Relaxed structures: TaV3Ga2C2

Films of TaV3Ga2C2 with (11-20) faces were cut to different thicknesses. Each has the bulk's composition, and bare surfaces. The in-plane lattice was held at the bulk's, and all atoms relaxed.

The (11-20) surface of TaV3Ga2C2 (P3m1), 4.4 Å film, relaxed in r2SCAN:
24
Lattice="12.9558 0 0 0 5.1584 0 0 0 15.9626" pbc="T T F"
Ta 0.131 2.603 6.492
C 1.259 4.311 6.492
C 7.581 4.302 6.53
V 2.237 0.807 6.565
Ga 10.744 1.076 6.596
Ga 4.394 2.367 6.627
V 6.372 0.625 6.835
V 8.781 2.811 6.836
Ta 0.009 0.046 7.981
V 8.67 0.04 7.981
C 1.289 1.744 7.981
C 7.576 1.717 7.981
V 2.309 3.427 7.981
V 6.494 3.405 7.981
Ga 10.886 3.652 7.981
Ga 4.272 4.907 7.981
V 6.372 0.625 9.127
V 8.781 2.811 9.126
Ga 4.394 2.367 9.336
V 2.237 0.807 9.397
Ga 10.744 1.076 9.367
C 7.581 4.302 9.433
Ta 0.131 2.603 9.471
C 1.259 4.311 9.471

The (11-20) surface of TaV3Ga2C2 (P3m1), 4.4 Å film, relaxed in PBEsol:
24
Lattice="12.8927 0 0 0 5.1313 0 0 0 15.9626" pbc="T T F"
Ta 0.115 2.599 6.511
C 1.253 4.292 6.489
C 7.544 4.278 6.533
V 2.252 0.787 6.603
Ga 10.689 1.045 6.595
Ga 4.368 2.375 6.632
V 6.344 0.632 6.843
V 8.735 2.787 6.84
Ta 0.003 0.045 7.981
V 8.631 0.033 7.981
C 1.281 1.738 7.981
C 7.541 1.709 7.981
V 2.293 3.423 7.981
V 6.462 3.397 7.981
Ga 10.829 3.606 7.981
Ga 4.257 4.902 7.981
V 6.344 0.632 9.119
V 8.735 2.787 9.122
Ga 4.368 2.375 9.331
V 2.252 0.787 9.359
Ga 10.689 1.045 9.367
C 7.544 4.278 9.429
Ta 0.115 2.599 9.452
C 1.253 4.292 9.474

The (11-20) surface of TaV3Ga2C2 (P3m1), 5.9 Å film, relaxed in r2SCAN:
32
Lattice="12.9558 0 0 0 5.1584 0 0 0 17.4438" pbc="T T F"
Ta 0.168 2.603 6.419
C 1.263 4.321 6.443
C 7.572 4.301 6.509
V 2.248 0.806 6.582
Ga 10.74 1.102 6.662
Ga 4.41 2.364 6.734
V 8.691 2.758 6.699
V 6.448 0.673 6.751
Ga 10.795 3.551 7.814
Ta 12.939 0.016 7.938
Ga 4.351 5.007 7.913
V 8.675 0.009 7.965
C 1.239 1.743 7.992
C 7.609 1.723 7.962
V 2.289 3.431 7.971
V 6.521 3.422 8.007
V 6.521 0.842 9.436
V 2.289 0.851 9.473
Ga 4.351 2.428 9.531
V 8.675 2.588 9.478
Ta 12.939 2.595 9.506
C 1.239 4.322 9.452
C 7.609 4.302 9.482
Ga 10.795 0.972 9.63
V 8.691 0.178 10.744
V 6.448 3.252 10.693
Ga 4.41 4.943 10.709
Ga 10.74 3.681 10.782
C 7.572 1.722 10.935
V 2.248 3.385 10.861
Ta 0.168 0.024 11.025
C 1.263 1.742 11.001

The (11-20) surface of TaV3Ga2C2 (P3m1), 5.9 Å film, relaxed in PBEsol:
32
Lattice="12.8927 0 0 0 5.1313 0 0 0 17.4438" pbc="T T F"
Ta 0.131 2.612 6.458
C 1.273 4.297 6.453
C 7.539 4.278 6.525
V 2.267 0.788 6.618
V 6.45 0.706 6.716
Ga 10.678 1.067 6.659
Ga 4.392 2.372 6.726
V 8.614 2.702 6.676
Ga 10.718 3.514 7.816
Ta 12.877 0.016 7.942
Ga 4.355 5.005 7.912
V 8.626 0.005 7.981
C 1.235 1.739 7.989
C 7.563 1.706 7.985
V 2.285 3.42 7.981
V 6.489 3.402 8.004
V 6.489 0.837 9.44
V 2.285 0.855 9.462
Ga 4.355 2.44 9.532
V 8.626 2.571 9.463
Ta 12.877 2.581 9.502
C 1.235 4.305 9.455
C 7.563 4.272 9.459
Ga 10.718 0.949 9.627
V 6.45 3.272 10.728
Ga 4.392 4.938 10.718
V 8.614 0.136 10.768
V 2.267 3.353 10.826
Ga 10.678 3.633 10.785
C 7.539 1.712 10.919
Ta 0.131 0.046 10.986
C 1.273 1.731 10.991

The (11-20) surface of TaV3Ga2C2 (P3m1), 7.4 Å film, relaxed in r2SCAN:
40
Lattice="12.9558 0 0 0 5.1584 0 0 0 18.9251" pbc="T T F"
Ta 0.163 2.604 6.423
C 1.303 4.306 6.429
C 7.559 4.296 6.465
V 2.283 0.8 6.575
Ga 10.729 1.09 6.601
Ga 4.42 2.382 6.704
V 8.678 2.777 6.715
V 6.44 0.648 6.763
Ga 10.798 3.537 7.821
Ta 12.951 0.026 7.877
V 8.678 5.144 7.944
C 1.262 1.745 7.971
C 7.594 1.718 7.974
V 2.306 3.431 7.962
V 6.498 3.447 7.982
Ga 4.351 5.057 7.99
Ga 10.725 0.833 9.463
V 2.274 0.864 9.463
V 6.541 0.857 9.463
Ga 4.398 2.539 9.463
V 8.661 2.573 9.463
Ta 12.915 2.589 9.463
C 1.22 4.32 9.463
C 7.612 4.298 9.463
V 6.498 3.447 10.943
Ga 4.351 5.057 10.935
Ta 12.951 0.026 11.048
C 1.262 1.745 10.954
C 7.594 1.718 10.951
V 2.306 3.431 10.964
V 8.678 5.144 10.981
Ga 10.798 3.537 11.104
V 6.44 0.648 12.162
Ga 4.42 2.382 12.222
V 8.678 2.777 12.21
Ga 10.729 1.09 12.324
V 2.283 0.8 12.35
Ta 0.163 2.604 12.502
C 1.303 4.306 12.497
C 7.559 4.296 12.46

The (11-20) surface of TaV3Ga2C2 (P3m1), 7.4 Å film, relaxed in PBEsol:
40
Lattice="12.8927 0 0 0 5.1313 0 0 0 18.9251" pbc="T T F"
C 1.31 4.284 6.431
Ta 0.109 2.632 6.47
C 7.526 4.273 6.506
V 2.315 0.767 6.63
Ga 10.669 1.05 6.597
V 6.446 0.697 6.72
Ga 4.403 2.393 6.702
V 8.6 2.704 6.677
Ga 10.704 3.494 7.833
Ta 12.886 0.018 7.889
V 8.625 0.001 7.966
C 1.254 1.738 7.961
C 7.554 1.707 7.992
V 2.297 3.424 7.973
V 6.48 3.414 8.001
Ga 4.365 5.046 7.986
Ga 10.673 0.832 9.463
V 2.264 0.867 9.463
V 6.503 0.851 9.463
Ga 4.378 2.534 9.463
V 8.62 2.559 9.463
Ta 12.863 2.57 9.463
C 1.219 4.3 9.463
C 7.573 4.276 9.463
C 7.554 1.707 10.933
V 6.48 3.414 10.924
Ga 4.365 5.046 10.939
V 8.625 0.001 10.959
Ta 12.886 0.018 11.036
C 1.254 1.738 10.965
V 2.297 3.424 10.953
Ga 10.704 3.494 11.092
V 6.446 0.697 12.205
Ga 4.403 2.393 12.223
V 8.6 2.704 12.248
V 2.315 0.767 12.295
Ga 10.669 1.05 12.329
C 7.526 4.273 12.419
Ta 0.109 2.632 12.455
C 1.31 4.284 12.494
